Relaxed surfaces of CoBO3 (R-3c)

Miller indices refer to the conventional cell with roughly a = 4.5 Å, c = 13.8 Å. A slab's termination, or an adsorbate's site, needn't be the most stable one. Unless it was free, the lattice is the bulk crystal's, which may come from another functional.

A (10-14) slab (8 B, 8 Co and 24 O atoms), relaxed in r2SCAN+U:
40
Lattice="4.4561 0 0 0 6.8731 0 0 0 23.2722" pbc="T T F"
O 0.738 2.439 7.039
O 3.718 5.876 7.039
O 3.098 3.377 7.689
O 1.358 6.814 7.689
B 0.04 3.341 7.752
B 4.416 6.777 7.752
Co 2.182 1.667 7.876
Co 2.274 5.104 7.876
O 3.763 0.805 8.595
O 0.693 4.242 8.595
O 1.541 1.917 9.588
O 2.915 5.353 9.588
Co 4.449 1.088 10.342
O 3.602 2.814 10.339
Co 0.007 4.525 10.342
O 0.854 6.251 10.339
B 2.234 2.823 10.363
B 2.222 6.259 10.363
O 2.913 0.268 11.146
O 1.543 3.704 11.146
O 0.685 1.375 12.126
O 3.771 4.811 12.126
Co 2.221 0.554 12.93
O 3.082 2.265 12.933
B 4.45 2.256 12.909
Co 2.235 3.991 12.93
B 0.006 5.693 12.909
O 1.374 5.701 12.933
O 0.687 3.162 13.684
O 3.769 6.599 13.684
O 1.535 0.837 14.678
O 2.921 4.274 14.678
Co 0.046 3.412 15.396
Co 4.41 6.848 15.396
B 2.188 1.738 15.52
B 2.268 5.175 15.52
O 3.586 1.702 15.583
O 0.87 5.138 15.583
O 1.49 2.639 16.233
O 2.966 6.076 16.233

A (10-10) slab (16 B, 16 Co and 48 O atoms), relaxed in r2SCAN+U:
80
Lattice="4.4561 0 0 0 13.67 0 0 0 25.4028" pbc="T T F"
O 3.366 3.993 8.048
O 1.09 10.828 8.048
O 1.057 5.231 8.105
O 3.399 12.066 8.105
O 1.62 0.844 8.236
O 2.837 7.679 8.236
B 0.184 4.135 8.417
Co 4.337 6.707 8.359
B 4.272 10.97 8.417
Co 0.119 13.542 8.359
O 0.851 3.34 9.331
O 3.605 10.175 9.331
B 2.268 1.078 9.389
O 3.663 1.16 9.361
B 2.189 7.914 9.389
O 0.793 7.995 9.361
Co 2.264 4.564 9.486
Co 2.192 11.399 9.486
O 3.695 5.782 9.74
O 0.761 12.617 9.74
O 1.624 1.184 10.626
O 2.832 8.019 10.626
Co 0.067 2.276 10.714
Co 4.389 9.111 10.714
O 1.355 5.728 10.79
O 3.101 12.563 10.79
O 3.005 3.445 10.875
B 0.003 5.734 10.881
O 1.451 10.28 10.875
B 4.453 12.569 10.881
Co 2.239 0.036 12.049
O 0.893 3.403 12.028
B 2.271 3.401 12.044
O 3.757 5.709 12.037
Co 2.217 6.871 12.049
B 2.185 10.236 12.044
O 3.563 10.238 12.028
O 0.699 12.544 12.037
O 3.783 1.156 12.131
O 0.673 7.991 12.131
O 2.901 3.4 13.272
O 1.555 10.235 13.272
O 1.335 1.154 13.375
B 4.414 1.156 13.358
Co 4.445 4.521 13.354
O 1.529 5.683 13.366
B 0.043 7.991 13.358
O 3.121 7.989 13.375
Co 0.011 11.356 13.354
O 2.927 12.518 13.366
O 3.679 1.111 14.528
B 2.231 5.658 14.521
O 0.777 7.946 14.528
B 2.225 12.493 14.521
O 3.583 5.664 14.612
O 0.873 12.499 14.612
Co 2.161 2.281 14.689
Co 2.295 9.116 14.689
O 0.604 3.372 14.777
O 3.852 10.208 14.777
O 1.467 5.61 15.663
O 2.989 12.445 15.663
Co 0.036 6.828 15.916
Co 4.42 13.663 15.916
O 3.021 3.396 16.042
B 4.417 3.478 16.013
O 1.435 10.231 16.042
B 0.04 10.313 16.013
O 1.377 1.217 16.072
O 3.079 8.052 16.072
B 2.044 0.421 16.986
Co 2.109 4.685 17.044
B 2.412 7.256 16.986
Co 2.347 11.52 17.044
O 0.608 3.713 17.167
O 3.848 10.548 17.167
O 3.285 6.161 17.298
O 1.171 12.996 17.298
O 3.318 0.563 17.355
O 1.138 7.398 17.355

A (01-18) slab (14 B, 14 Co and 42 O atoms), relaxed in r2SCAN+U:
70
Lattice="4.4561 0 0 0 11.2546 0 0 0 24.3575" pbc="T T F"
O 4.013 5.445 6.962
O 0.443 11.072 6.962
O 1.438 4.188 7.535
B 0.097 4.278 7.463
O 3.018 9.815 7.535
B 4.359 9.905 7.463
Co 0.024 1.409 7.675
Co 4.432 7.036 7.675
O 3.766 3.165 7.85
O 0.69 8.793 7.85
O 1.622 1.716 8.462
O 2.834 7.343 8.462
B 2.234 0.609 9.02
Co 2.242 3.463 9.011
B 2.222 6.236 9.02
Co 2.215 9.09 9.011
O 3.605 0.665 9.104
O 0.851 6.292 9.104
O 2.921 5.184 9.515
O 1.535 10.811 9.515
O 0.69 3.816 10.128
O 3.766 9.443 10.128
B 0.004 2.737 10.626
O 3.097 2.737 10.632
Co 4.446 5.539 10.63
O 1.359 8.365 10.632
B 4.452 8.365 10.626
Co 0.01 11.167 10.63
O 0.709 1.638 11.072
O 3.747 7.266 11.072
O 2.924 0.28 11.698
O 1.532 5.907 11.698
Co 2.228 2.006 12.179
B 2.216 4.82 12.179
O 3.59 4.82 12.179
Co 2.228 7.633 12.179
O 0.866 10.447 12.179
B 2.24 10.447 12.179
O 1.532 3.732 12.659
O 2.924 9.359 12.659
O 3.747 2.374 13.286
O 0.709 8.001 13.286
O 1.359 1.275 13.726
B 4.452 1.275 13.731
Co 4.446 4.1 13.727
B 0.004 6.902 13.731
O 3.097 6.902 13.726
Co 0.01 9.727 13.727
O 3.766 0.196 14.229
O 0.69 5.823 14.229
O 2.921 4.455 14.843
O 1.535 10.082 14.843
Co 2.215 0.549 15.347
O 0.851 3.347 15.254
B 2.222 3.403 15.338
Co 2.242 6.176 15.347
B 2.234 9.03 15.338
O 3.605 8.974 15.254
O 2.834 2.296 15.895
O 1.622 7.923 15.895
O 0.69 0.846 16.507
O 3.766 6.474 16.507
Co 4.432 2.603 16.683
Co 0.024 8.231 16.683
O 1.438 5.451 16.823
O 3.018 11.079 16.823
B 0.097 5.361 16.895
B 4.359 10.989 16.895
O 4.013 4.194 17.395
O 0.443 9.822 17.395

A (10-11) slab (12 B, 12 Co and 36 O atoms), relaxed in r2SCAN+U with the first 24 atoms held:
60
Lattice="5.2328 0 0 -1.4381 8.064 0 0 0 25.1619" pbc="T T F"
O 1.672 0.158 10.724
B 2.257 1.4 10.724
O 3.57 4.19 10.724
B 4.154 5.432 10.724
O 0.953 3.718 11.437
O 2.851 7.75 11.437
Co 4.514 2.801 11.652
Co 1.178 6.833 11.652
O 2.842 1.884 11.868
O -0.494 5.916 11.868
B 4.873 0.169 12.581
O 0.225 1.412 12.581
B 1.538 4.201 12.581
O 2.122 5.444 12.581
O 4.154 3.729 13.294
O 0.819 7.761 13.294
Co 1.897 1.57 13.509
Co 3.795 5.602 13.509
O 1.538 3.442 13.725
O 3.435 7.474 13.725
O 3.57 1.728 14.438
B 4.154 2.97 14.438
O 0.234 5.76 14.438
B 0.819 7.002 14.438
O 1.875 2.57 6.939
B 2.902 3.218 7.459
O 4.033 2.353 7.721
O 0.818 6.231 7.738
Co 2.443 1.16 8.055
O 2.917 4.438 8.092
Co -0.61 5.269 8.095
O 0.805 0.476 8.174
B -0.356 2.608 8.809
O 0.285 3.842 8.802
B 1.509 6.65 8.826
O 2.142 7.858 8.78
O 2.25 2.171 9.596
O -1.08 6.202 9.587
Co 0.011 0.027 9.742
Co 1.902 4.057 9.788
O 4.866 1.88 9.969
O 1.547 5.899 10
O 0.945 1.252 15.158
O 2.863 5.288 15.206
Co 4.505 0.385 15.4
Co 1.214 4.363 15.39
O -0.474 3.452 15.566
O 1.424 7.478 15.571
B 1.513 1.713 16.341
O 2.081 2.971 16.349
B 3.493 5.756 16.325
O 3.953 7.04 16.398
O 4.246 1.248 16.968
Co 3.841 2.967 17.098
O 0.879 5.4 17.108
Co 0.415 7.275 17.087
O 1.672 0.916 17.429
O 3.771 4.939 17.426
B -0.061 4.607 17.716
O 0.05 3.396 18.228

A (11-23) slab (24 B, 24 Co and 72 O atoms), relaxed in r2SCAN+U:
120
Lattice="5.2328 0 0 -1.4381 14.9627 0 0 0 26.0295" pbc="T T F"
Co -1.102 14.83 7.151
O 4.913 1.415 7.686
O 0.719 6.418 7.717
O 2.597 13.927 7.701
O 1.544 8.923 7.792
B 2.238 3.643 7.899
O 0.849 4.039 7.923
B 4.123 11.072 7.898
O 2.718 11.532 7.897
O 2.215 2.235 7.959
O 4.117 9.713 7.99
Co 3.259 0.67 8.108
O 3.26 4.43 8.099
Co 0.009 8.058 8.118
O -0.142 11.959 8.07
O 3.618 7.192 8.235
O 0.241 14.655 8.309
B 0.412 5.34 8.42
B 2.32 12.771 8.426
Co 0.661 2.434 9.021
Co 2.506 9.871 8.999
B 2.981 7.221 9.414
B -0.359 14.707 9.568
O -0.174 5.357 9.69
O 1.707 12.868 9.655
O 3.669 0.514 9.927
O 4.268 2.791 9.92
O 0.309 7.983 9.927
O 0.904 10.273 9.916
Co 3.395 4.475 9.991
O 2.389 6.119 10.02
Co 0.042 11.936 9.984
O 2.899 8.422 10.127
O -0.968 13.6 10.062
O 1.035 0.956 10.176
O 1.701 3.512 10.288
O 3.599 11.013 10.282
B 0.321 9.21 10.544
B 3.684 1.743 10.56
Co 0.736 6.438 10.981
Co 2.619 13.928 10.999
B 1.102 3.703 11.509
B 2.997 11.176 11.496
O 3.105 1.862 11.788
O -0.247 9.336 11.775
O 3.712 4.477 11.907
O 4.276 6.772 11.883
O 0.364 11.956 11.887
O 0.939 14.255 11.88
Co 1.428 0.967 12.045
Co 3.308 8.432 12.01
O 0.5 2.633 12.142
O 1.104 4.933 12.111
O 2.386 10.111 12.118
O 2.979 12.416 12.106
O 4.988 0.052 12.287
O 1.653 7.527 12.273
B 3.706 5.703 12.521
B 0.368 13.174 12.508
Co 4.06 2.962 13.026
Co 0.714 10.426 13.004
B 4.405 0.214 13.522
B 1.068 7.684 13.508
O -0.215 13.336 13.743
O 3.121 5.861 13.756
O 1.795 0.972 13.923
O 2.388 3.276 13.912
O 3.669 8.454 13.918
O -0.959 10.755 13.887
Co 1.466 4.955 14.019
Co 3.345 12.421 13.984
O 4.409 1.432 14.142
O 0.497 6.615 14.147
O 1.062 8.91 14.123
O 2.397 14.095 14.15
O 1.669 11.526 14.242
O -0.212 4.051 14.254
B 1.777 2.211 14.533
B 3.671 9.685 14.521
Co 4.038 6.949 15.049
Co 0.717 14.422 15.031
B 4.452 4.178 15.486
B 1.09 11.645 15.469
O 1.175 2.375 15.748
O 3.073 9.876 15.742
O 1.874 4.966 15.903
O 3.739 12.432 15.853
Co 4.732 1.451 16.046
O 2.385 7.268 16.009
Co 1.378 8.912 16.038
O -0.929 14.75 15.967
O 3.869 3.115 16.113
O 4.465 5.405 16.102
O 0.505 10.596 16.109
O 1.104 12.873 16.103
O -0.285 8.031 16.339
O 3.067 0.519 16.374
B 3.695 13.643 16.461
B 1.793 6.166 16.615
Co 2.267 3.516 17.031
Co 4.113 10.953 17.009
B 2.453 0.616 17.604
B 4.362 8.047 17.61
O 3.094 13.695 17.72
O 1.156 6.195 17.795
Co -0.469 5.329 17.911
O 1.513 8.958 17.93
Co 1.514 12.718 17.922
O 4.916 1.429 17.959
O 0.657 3.674 18.04
O 2.056 1.856 18.132
B 0.651 2.315 18.132
O 3.925 9.349 18.107
B 2.536 9.745 18.13
O 2.559 11.152 18.07
O 3.229 4.464 18.237
O 4.054 6.969 18.313
O -0.14 11.972 18.344
O 0.738 14.423 18.328
Co -0.795 13.52 18.879

A (02-21) slab (24 B, 24 Co and 72 O atoms), relaxed in r2SCAN+U:
120
Lattice="8.9122 0 0 -2.2281 9.2037 0 0 0 25.4837" pbc="T T F"
O 1.677 0.656 7.124
O 7.769 4.044 7.348
O 4.855 8.662 7.337
Co -2.218 9.192 7.256
O 3.079 3.645 7.363
O 1.006 5.238 7.652
O 5.897 5.756 7.721
B 0.104 4.109 7.795
B 3.976 2.834 7.87
Co -0.097 6.664 8.109
Co 4.475 6.764 8.131
O 2.772 7.481 8.144
B 2.262 0.961 8.291
O 3.607 1.438 8.251
O -1.606 7.824 8.278
B 6.904 0.381 8.384
O 8.097 1.131 8.372
O 5.19 3.06 8.489
O 0.767 3.203 8.611
Co 6.601 4.455 8.814
Co 2.224 4.348 8.896
O 3.782 5.407 9.199
O -0.813 5.534 9.324
B 2.212 7.599 9.329
O 0.814 7.788 9.312
O 5.989 0.561 9.402
O 1.612 0.816 9.527
O 5.292 7.658 9.525
B 6.661 7.663 9.491
Co 0.037 1.952 9.828
Co 4.538 1.895 9.856
O 7.391 3.015 10.064
O 3.004 3.052 10.14
B -0.031 5.307 10.448
O 1.328 5.33 10.358
B 4.428 5.261 10.392
O 5.79 5.258 10.403
O 2.866 7.537 10.57
O -1.548 7.566 10.643
Co 4.421 8.631 10.844
Co 0.01 8.69 10.801
O 8.229 0.581 11.028
O 3.783 0.576 11.059
O 5.362 2.831 11.289
O 0.894 2.879 11.278
B 2.271 2.856 11.289
B 6.736 2.852 11.253
O -0.714 5.112 11.602
O 3.733 5.121 11.566
Co 2.206 6.238 11.805
Co 6.653 6.218 11.844
O 0.673 7.36 12.048
O 5.12 7.343 12.098
B 0.011 0.42 12.205
O 1.386 0.425 12.225
B 4.454 0.4 12.247
O 5.826 0.419 12.231
O 7.409 2.68 12.446
O 2.935 2.669 12.474
Co 4.45 3.794 12.731
Co 0.006 3.792 12.752
O 1.521 4.917 13.01
O 5.959 4.906 13.038
B 0.002 7.186 13.237
O -1.37 7.166 13.253
O 3.07 7.16 13.258
B 4.445 7.166 13.279
O 3.783 0.226 13.435
O 8.248 0.243 13.386
Co 6.715 1.367 13.64
Co 2.25 1.348 13.679
O 0.723 2.464 13.917
O 5.17 2.474 13.881
B 2.185 4.73 14.195
O 3.562 4.706 14.206
B 6.632 4.733 14.231
O -0.906 4.755 14.195
O 0.673 7.01 14.425
O 5.139 7.004 14.456
Co 6.719 8.158 14.64
Co 2.218 8.099 14.683
O 6.005 0.02 14.841
O 1.591 0.048 14.914
B 4.487 2.278 15.036
B 0.028 2.325 15.091
O 3.128 2.256 15.126
O 7.579 2.328 15.081
O 1.452 4.534 15.343
O 5.978 4.57 15.42
Co -0.082 5.691 15.628
Co 4.419 5.633 15.655
O 2.844 6.77 15.957
B 4.479 9.126 15.992
O 5.848 9.132 15.959
O -1.533 7.024 16.082
O 5.269 2.052 16.16
O 1.414 9.001 16.172
B 0.016 9.191 16.154
O 0.674 2.179 16.285
Co 2.232 3.238 16.588
Co 6.767 3.131 16.669
O 3.689 4.382 16.873
O -0.734 4.526 16.995
O 5.272 6.455 17.112
B 6.465 7.204 17.1
O 0.85 6.147 17.233
B 2.194 6.625 17.193
O 3.834 8.965 17.205
O 1.684 0.104 17.34
Co -0.019 0.821 17.353
Co 4.553 0.922 17.374
B 0.48 4.751 17.614
B 4.352 3.477 17.688
O 7.471 1.829 17.763
O 3.45 2.348 17.831
O 5.599 3.542 18.135
O 1.377 3.941 18.12
O 6.286 8.127 18.147
Co 4.446 7.597 18.228
O 2.779 6.929 18.36
